Relaxed structures from a DFT study of C on O's site next to interstitial H in HfZrO4 (Pc); polar orthorhombic phase, Hf and Zr in alternate (001) planes, at a 3-fold site of O

They can include metastable forms, forms that only their symmetry keeps from distorting, and reference structures, such as a clean host or a free molecule. Many lattices were held, and may come from another functional. Learned potentials proposed many of the starting structures, and made any amorphous part.

A supercell with the defect (1 C, 1 H, 16 Hf, 63 O and 16 Zr atoms, charge +3), relaxed in r2SCAN:
97
Lattice="10.5309 0 -0.0159 -0.0154 5.0511 10.1562 5.2654 -10.1022 -0.008" pbc="T T T"
Hf 5.444 -8.95 0
Hf 8.053 -6.251 0.012
Hf 13.347 -6.222 0.016
Hf 5.423 -3.873 0.008
Hf 10.668 -3.859 0.039
Hf 2.789 -1.165 0.028
Hf 10.713 -8.867 0.055
O 6.679 -5.217 1.243
O 6.692 -0.183 1.231
O 9.317 0.175 1.244
O 11.947 -5.245 1.251
O 4.056 -4.854 1.272
O 9.299 -4.863 1.26
O 1.405 -0.188 1.271
O 4.04 0.195 1.257
O 8.591 -2.185 1.739
O 5.965 -7.933 1.791
O 8.589 -7.224 1.788
O 13.871 -7.223 1.786
O 5.977 -2.874 1.763
O 11.209 -2.895 1.823
O 3.302 -2.165 1.826
O 11.228 -7.958 1.858
Zr 5.113 -6.24 2.536
Zr 10.37 -6.215 2.514
Zr 7.743 -3.854 2.527
Zr 13.009 -3.889 2.515
Zr 5.104 -1.204 2.493
Zr 10.364 -1.189 2.535
Zr 2.465 1.189 2.538
Zr 7.792 1.153 2.499
O 6.557 -0.27 3.745
O 6.511 -5.249 3.801
O 11.756 -5.239 3.815
O 3.87 -4.855 3.813
O 9.127 -4.85 3.806
O 1.228 -0.198 3.819
O 3.864 0.162 3.818
O 9.138 0.195 3.819
O 12.43 -7.899 4.328
O 9.762 -7.232 4.28
O 15.071 -7.238 4.349
O 7.174 -7.912 4.359
O 7.174 -2.873 4.37
O 12.416 -2.881 4.359
O 4.53 -2.193 4.352
O 9.785 -2.2 4.356
Hf 5.469 1.174 4.805
Hf 8.052 -6.197 4.996
Hf 13.339 -6.214 5.042
Hf 5.436 -3.879 5.044
Hf 2.757 -1.233 5.01
Hf 10.677 -3.902 5.053
Hf 8.066 -1.164 5.07
Hf 10.711 1.172 5.055
O 6.687 -5.281 6.334
O 9.28 -4.906 6.345
O 14.557 -4.833 6.323
O 11.964 -0.214 6.328
O 6.674 0.008 6.305
O 9.364 0.163 6.345
O 11.917 -5.3 6.367
O 4.128 0.483 6.444
C 4.668 1.791 6.792
O 8.516 2.856 6.84
O 5.938 -2.87 6.858
O 11.208 -2.929 6.873
O 8.549 -2.148 6.899
O 3.329 -2.039 6.87
O 0.711 2.189 6.893
O 3.546 2.694 6.876
Zr 15.595 -6.217 7.588
Zr 7.691 -3.86 7.592
Zr 13.023 -3.807 7.598
Zr 10.36 -1.243 7.612
Zr 7.863 1.118 7.648
Zr 10.393 -6.014 7.748
Zr 5.13 -1.221 7.68
Zr 2.289 1.101 7.728
H 5.033 1.674 7.818
O 6.47 -5.251 8.882
O 11.762 -5.122 8.909
O 14.365 -4.866 8.873
O 9.125 -4.829 8.875
O 6.489 -0.162 8.888
O 11.688 -0.181 8.908
O 3.819 0.179 8.923
O 9.106 0.165 8.911
O 7.026 2.308 9.204
O 7.141 -2.862 9.405
O 12.426 -2.806 9.409
O 4.535 -2.204 9.415
O 9.788 -2.182 9.446
O 9.731 2.817 9.371
O 1.855 2.201 9.467
O 4.51 2.924 9.486
Hf 8.044 3.876 10.123

A supercell with the defect (1 C, 1 H, 16 Hf, 63 O and 16 Zr atoms, charge +3), relaxed in HSE06:
97
Lattice="10.5309 0 -0.0159 -0.0154 5.0511 10.1562 5.2654 -10.1022 -0.008" pbc="T T T"
Hf 5.445 -8.945 0.012
Hf 8.053 -6.256 0.023
Hf 13.346 -6.227 0.025
Hf 5.423 -3.869 0.014
Hf 10.667 -3.851 0.048
Hf 2.789 -1.173 0.04
Hf 10.714 -8.859 0.068
O 6.691 -5.204 1.249
O 6.708 -0.166 1.235
O 11.957 -5.234 1.258
O 4.068 -4.864 1.279
O 9.31 -4.872 1.269
O 1.419 -0.174 1.278
O 4.056 0.182 1.267
O 9.329 0.166 1.253
O 5.993 -2.855 1.745
O 8.606 -2.199 1.727
O 5.981 -7.915 1.781
O 11.246 -7.935 1.843
O 8.606 -7.241 1.774
O 13.887 -7.239 1.773
O 11.224 -2.877 1.811
O 3.317 -2.182 1.814
Zr 5.111 -6.243 2.546
Zr 10.367 -6.214 2.524
Zr 13.007 -3.891 2.523
Zr 7.74 -3.846 2.533
Zr 5.103 -1.21 2.503
Zr 10.363 -1.191 2.543
Zr 2.464 1.193 2.548
Zr 7.795 1.155 2.507
O 6.547 -0.258 3.744
O 6.501 -5.238 3.805
O 11.743 -5.228 3.818
O 3.857 -4.868 3.816
O 9.112 -4.859 3.809
O 1.218 -0.188 3.822
O 3.856 0.155 3.826
O 9.128 0.185 3.823
O 7.165 -7.9 4.344
O 12.418 -7.889 4.316
O 9.752 -7.239 4.267
O 15.062 -7.249 4.334
O 7.162 -2.86 4.349
O 12.406 -2.872 4.343
O 4.519 -2.205 4.333
O 9.776 -2.211 4.338
Hf 5.466 1.178 4.809
Hf 8.048 -6.195 5.001
Hf 2.752 -1.241 5.015
Hf 13.338 -6.22 5.053
Hf 5.434 -3.872 5.054
Hf 10.674 -3.897 5.062
Hf 8.066 -1.167 5.076
Hf 10.711 1.177 5.065
O 6.697 -5.263 6.34
O 14.567 -4.844 6.331
O 11.976 -0.203 6.333
O 6.693 0.022 6.306
O 11.923 -5.295 6.379
O 9.288 -4.916 6.351
O 9.376 0.152 6.355
O 4.141 0.481 6.458
O 5.953 -2.849 6.846
C 4.666 1.783 6.79
O 8.528 2.84 6.829
O 11.223 -2.912 6.857
O 8.567 -2.165 6.882
O 3.342 -2.056 6.856
O 0.724 2.205 6.883
O 3.555 2.679 6.872
Zr 15.597 -6.216 7.6
Zr 7.691 -3.853 7.602
Zr 13.017 -3.81 7.605
Zr 10.36 -1.246 7.622
Zr 5.124 -1.226 7.696
Zr 2.286 1.105 7.736
Zr 7.867 1.117 7.657
Zr 10.383 -6.014 7.763
H 5.052 1.684 7.809
O 6.454 -5.237 8.886
O 11.743 -5.108 8.911
O 14.349 -4.878 8.875
O 9.107 -4.844 8.878
O 6.475 -0.15 8.888
O 11.673 -0.164 8.908
O 3.805 0.169 8.925
O 9.093 0.151 8.915
O 7.021 2.317 9.189
O 7.13 -2.847 9.391
O 12.418 -2.791 9.39
O 4.525 -2.215 9.403
O 9.778 -2.196 9.429
O 9.723 2.806 9.357
O 1.845 2.213 9.454
O 4.502 2.916 9.473
Hf 8.042 3.871 10.13

A supercell with the defect (1 C, 1 H, 16 Hf, 63 O and 16 Zr atoms, charge +3), relaxed in PBEsol:
97
Lattice="10.5309 0 -0.0159 -0.0154 5.0511 10.1562 5.2654 -10.1022 -0.008" pbc="T T T"
Hf 5.444 -8.951 -0.001
Hf 8.054 -6.253 0.012
Hf 13.348 -6.223 0.016
Hf 5.425 -3.873 0.006
Hf 10.668 -3.858 0.04
Hf 2.79 -1.165 0.026
Hf 10.713 -8.866 0.054
O 6.679 -5.216 1.25
O 6.692 -0.181 1.238
O 11.947 -5.245 1.26
O 4.057 -4.856 1.28
O 9.299 -4.865 1.268
O 1.405 -0.188 1.277
O 4.041 0.194 1.264
O 9.318 0.174 1.251
O 8.598 -2.189 1.736
O 5.971 -7.928 1.785
O 8.596 -7.229 1.786
O 13.876 -7.229 1.782
O 5.983 -2.869 1.758
O 11.215 -2.891 1.822
O 3.308 -2.171 1.819
O 11.233 -7.953 1.855
Zr 5.11 -6.241 2.534
Zr 10.368 -6.214 2.516
Zr 7.74 -3.854 2.526
Zr 13.008 -3.891 2.513
Zr 5.102 -1.202 2.492
Zr 10.363 -1.187 2.533
Zr 2.463 1.188 2.537
Zr 7.789 1.15 2.499
O 6.557 -0.274 3.748
O 6.509 -5.249 3.802
O 11.754 -5.24 3.819
O 3.867 -4.855 3.816
O 9.125 -4.85 3.808
O 1.227 -0.197 3.822
O 3.862 0.162 3.82
O 9.137 0.195 3.822
O 12.432 -7.9 4.319
O 9.762 -7.229 4.281
O 15.071 -7.236 4.343
O 4.529 -2.193 4.343
O 9.785 -2.198 4.349
O 7.174 -7.914 4.352
O 7.175 -2.876 4.363
O 12.415 -2.883 4.351
Hf 5.469 1.174 4.805
Hf 8.05 -6.195 4.995
Hf 13.339 -6.214 5.041
Hf 5.437 -3.879 5.043
Hf 2.758 -1.236 5.009
Hf 10.676 -3.901 5.053
Hf 8.067 -1.164 5.069
Hf 10.712 1.173 5.054
O 6.684 -5.278 6.34
O 14.557 -4.833 6.33
O 11.96 -0.217 6.334
O 6.672 0.012 6.312
O 11.919 -5.295 6.375
O 9.277 -4.907 6.351
O 9.364 0.163 6.352
O 4.128 0.481 6.455
C 4.658 1.792 6.794
O 8.522 2.853 6.839
O 5.944 -2.863 6.852
O 11.211 -2.925 6.869
O 8.555 -2.153 6.895
O 3.333 -2.043 6.866
O 0.715 2.193 6.891
O 3.541 2.693 6.874
Zr 15.589 -6.216 7.587
Zr 7.686 -3.861 7.591
Zr 13.018 -3.808 7.596
Zr 10.357 -1.241 7.61
Zr 7.86 1.117 7.649
Zr 10.39 -6.013 7.748
Zr 5.129 -1.219 7.681
Zr 2.284 1.098 7.729
H 5.038 1.685 7.834
O 6.468 -5.252 8.884
O 11.761 -5.122 8.913
O 14.363 -4.865 8.876
O 9.123 -4.827 8.879
O 6.49 -0.162 8.893
O 11.685 -0.182 8.914
O 3.819 0.182 8.928
O 9.105 0.164 8.915
O 7.027 2.306 9.199
O 7.141 -2.865 9.399
O 12.427 -2.808 9.401
O 4.536 -2.201 9.41
O 9.787 -2.18 9.44
O 9.732 2.819 9.366
O 1.853 2.2 9.464
O 4.512 2.927 9.478
Hf 8.045 3.876 10.122

A supercell with the defect (1 C, 1 H, 16 Hf, 63 O and 16 Zr atoms, charge +3), relaxed in RPBE:
97
Lattice="10.5309 0 -0.0159 -0.0154 5.0511 10.1562 5.2654 -10.1022 -0.008" pbc="T T T"
Hf 10.713 -8.871 0.044
Hf 8.051 -6.251 0.001
Hf 13.348 -6.224 0.006
Hf 5.421 -3.876 0.001
Hf 10.667 -3.861 0.032
Hf 2.789 -1.165 0.018
O 11.931 -5.259 1.248
O 6.663 -5.23 1.24
O 6.674 -0.198 1.229
O 9.303 0.185 1.238
O 9.28 -4.852 1.254
O 4.04 -4.845 1.271
O 1.388 -0.205 1.267
O 4.023 0.206 1.253
O 5.949 -7.947 1.81
O 8.574 -7.212 1.809
O 13.856 -7.213 1.807
O 5.962 -2.887 1.786
O 11.196 -2.908 1.844
O 3.291 -2.157 1.844
O 8.579 -2.176 1.756
O 11.212 -7.974 1.881
Zr 5.108 -6.239 2.525
Zr 10.364 -6.212 2.502
Zr 7.736 -3.857 2.518
Zr 13.004 -3.895 2.504
Zr 5.099 -1.198 2.485
Zr 10.359 -1.186 2.525
Zr 7.787 1.148 2.489
Zr 2.459 1.183 2.526
O 6.564 -0.286 3.74
O 6.517 -5.262 3.789
O 11.764 -5.254 3.804
O 3.878 -4.838 3.803
O 9.135 -4.834 3.794
O 1.235 -0.213 3.811
O 3.867 0.174 3.807
O 9.145 0.208 3.809
O 12.457 -7.921 4.342
O 9.785 -7.206 4.296
O 15.092 -7.215 4.364
O 7.194 -2.895 4.387
O 12.437 -2.903 4.375
O 4.553 -2.167 4.373
O 9.803 -2.179 4.373
O 1.93 2.167 4.381
Hf 5.471 1.179 4.798
Hf 8.052 -6.196 4.985
Hf 13.339 -6.212 5.032
Hf 5.436 -3.881 5.037
Hf 10.677 -3.902 5.044
Hf 2.761 -1.233 5.005
Hf 10.712 1.172 5.045
Hf 8.065 -1.163 5.064
O 6.674 -5.295 6.331
O 9.265 -4.895 6.341
O 14.543 -4.822 6.319
O 11.947 -0.227 6.327
O 6.649 -0.006 6.309
O 9.349 0.177 6.339
O 11.904 -5.311 6.359
O 4.113 0.484 6.437
C 4.667 1.794 6.793
O 5.928 -2.883 6.878
O 11.193 -2.941 6.893
O 8.533 -2.133 6.922
O 3.316 -2.031 6.89
O 0.703 2.182 6.909
O 3.542 2.702 6.89
O 8.502 2.869 6.86
Zr 15.59 -6.213 7.577
Zr 7.69 -3.866 7.582
Zr 13.02 -3.81 7.585
Zr 10.354 -1.236 7.6
Zr 7.849 1.118 7.635
Zr 10.395 -6.013 7.73
Zr 5.13 -1.214 7.663
Zr 2.284 1.094 7.72
H 5.039 1.669 7.822
O 6.483 -5.271 8.87
O 11.776 -5.141 8.898
O 9.14 -4.813 8.866
O 14.377 -4.849 8.862
O 6.498 -0.179 8.882
O 11.697 -0.202 8.903
O 3.826 0.191 8.915
O 9.112 0.184 8.899
O 7.038 2.287 9.215
O 7.166 -2.893 9.423
O 12.447 -2.834 9.425
O 4.559 -2.181 9.431
O 9.752 2.841 9.386
O 9.808 -2.158 9.462
O 1.873 2.179 9.479
O 4.528 2.94 9.492
Hf 5.428 -3.902 10.144
Hf 8.046 3.877 10.114
